Relaxed structures: Cu3Sb with Pt on 4 of 18 Cu sites and Bi on 2 of 6 Sb sites

The cell and atoms relaxed within their starting symmetry. The learned potential PET-MAD chose the sites of any additives.

The crystal (Bi2Cu14Pt4Sb4), relaxed in r2SCAN:
24
Lattice="6.8824 -0.1419 0.2512 2.8343 6.3643 0.0345 1.2236 1.2664 8.5965" pbc="T T T"
Cu 6.236 1.302 0.423
Cu 7.369 5.785 0.909
Cu 1.921 3.939 0.982
Bi 4.147 5.693 1.208
Bi 3.909 2.103 1.927
Cu 6.333 3.618 1.985
Cu 1.006 1.878 2.052
Cu 5.94 0.288 2.778
Pt 6.271 6.016 3.318
Cu 4.619 4.008 3.758
Sb 8.334 4.106 3.894
Pt 6.496 2.255 4.508
Cu 3.728 2.044 4.9
Sb 4.251 6.759 4.874
Cu 8.043 6.379 5.269
Cu 6.079 4.652 5.636
Pt 3.083 4.556 5.827
Cu 8.38 2.375 6.61
Sb 5.529 2.25 7.053
Pt 6.147 6.917 7.072
Cu 4.87 4.703 7.798
Cu 10.354 6.605 7.794
Sb 7.998 4.979 7.864
Cu 3.076 3.02 8.183
